Relaxed crystal structures

MnRe2O8 (C2/m), relaxed in r2SCAN+rVV10:
{"group": "C2/m", "cell": {"a": 9.878, "b": 5.912, "c": 5.432, "beta": 92.38}, "sites": [["Mn", "2a", 0, 0, 0], ["Re", "4i", 0.3301, 0, 0.307], ["O", "4i", 0.1543, 0, 0.2804], ["O", "4i", 0.3725, 0, 0.6158], ["O", "8j", 0.1114, 0.2553, 0.8297]]}

NiRe2O8 (P-3m1), relaxed in r2SCAN+rVV10:
{"group": "P-3m1", "cell": {"a": 5.643, "c": 5.98}, "sites": [["Ni", "1a", 0, 0, 0], ["Re", "2d", "1/3", "2/3", 0.2869], ["O", "2d", "1/3", "2/3", 0.5734], ["O", "6i", 0.1661, 0.8339, 0.1921]]}

VRe2O8 (P-3m1), relaxed in r2SCAN+rVV10:
{"group": "P-3m1", "cell": {"a": 5.691, "c": 5.881}, "sites": [["V", "1a", 0, 0, 0], ["Re", "2d", "1/3", "2/3", 0.2905], ["O", "2d", "1/3", "2/3", 0.5825], ["O", "6i", 0.167, 0.833, 0.1907]]}

VTc2O8 (C2/m), relaxed in r2SCAN+rVV10:
{"group": "C2/m", "cell": {"a": 9.691, "b": 5.607, "c": 5.877, "beta": 90.17}, "sites": [["V", "2a", 0, 0, 0], ["Tc", "4i", 0.3367, 0, 0.2902], ["O", "4i", 0.1735, 0, 0.1649], ["O", "4i", 0.325, 0, 0.5784], ["O", "8j", 0.0758, 0.2466, 0.8007]]}

Mo2TcO8 (C2/m), relaxed in r2SCAN+rVV10:
{"group": "C2/m", "cell": {"a": 9.25, "b": 5.903, "c": 5.347, "beta": 94.66}, "sites": [["Mo", "4i", 0.3519, 0, 0.3105], ["Tc", "2a", 0, 0, 0], ["O", "4i", 0.1576, 0, 0.2729], ["O", "4i", 0.3902, 0, 0.6336], ["O", "8j", 0.1063, 0.236, 0.8338]]}

Mo2ReO8 (C2/m), relaxed in r2SCAN+rVV10:
{"group": "C2/m", "cell": {"a": 9.178, "b": 5.942, "c": 5.457, "beta": 94.64}, "sites": [["Mo", "4i", 0.3597, 0, 0.3092], ["Re", "2a", 0, 0, 0], ["O", "4i", 0.1633, 0, 0.251], ["O", "4i", 0.3894, 0, 0.6298], ["O", "8j", 0.1003, 0.2334, 0.8296]]}

Mo2TcO8 (C2/m), relaxed in HSE06+D3:
{"group": "C2/m", "cell": {"a": 9.438, "b": 5.809, "c": 5.508, "beta": 93.97}, "sites": [["Mo", "4i", 0.3436, 0, 0.3014], ["Tc", "2a", 0, 0, 0], ["O", "4i", 0.156, 0, 0.256], ["O", "4i", 0.3763, 0, 0.6084], ["O", "8j", 0.1007, 0.2399, 0.8318]]}

CrTc2O8 (C2/m), relaxed in r2SCAN+rVV10:
{"group": "C2/m", "cell": {"a": 9.362, "b": 5.66, "c": 5.566, "beta": 90.08}, "sites": [["Cr", "2a", 0, 0, 0], ["Tc", "4i", 0.3247, 0, 0.2938], ["O", "4i", 0.1387, 0, 0.2614], ["O", "4i", 0.3609, 0, 0.5918], ["O", "8j", 0.1083, 0.2442, 0.8413]]}

FeTc2O8 (C2/m), relaxed in r2SCAN+rVV10:
{"group": "C2/m", "cell": {"a": 9.574, "b": 5.698, "c": 5.719, "beta": 90.49}, "sites": [["Fe", "2a", 0, 0, 0], ["Tc", "4i", 0.3253, 0, 0.2944], ["O", "4i", 0.1456, 0, 0.2501], ["O", "4i", 0.3564, 0, 0.586], ["O", "8j", 0.1052, 0.2511, 0.8343]]}

CoRe2O8 (C2/m), relaxed in r2SCAN+rVV10:
{"group": "C2/m", "cell": {"a": 9.676, "b": 5.798, "c": 5.564, "beta": 91.65}, "sites": [["Co", "2a", 0, 0, 0], ["Re", "4i", 0.3291, 0, 0.2961], ["O", "4i", 0.1503, 0, 0.2598], ["O", "4i", 0.3642, 0, 0.5994], ["O", "8j", 0.1067, 0.252, 0.8345]]}
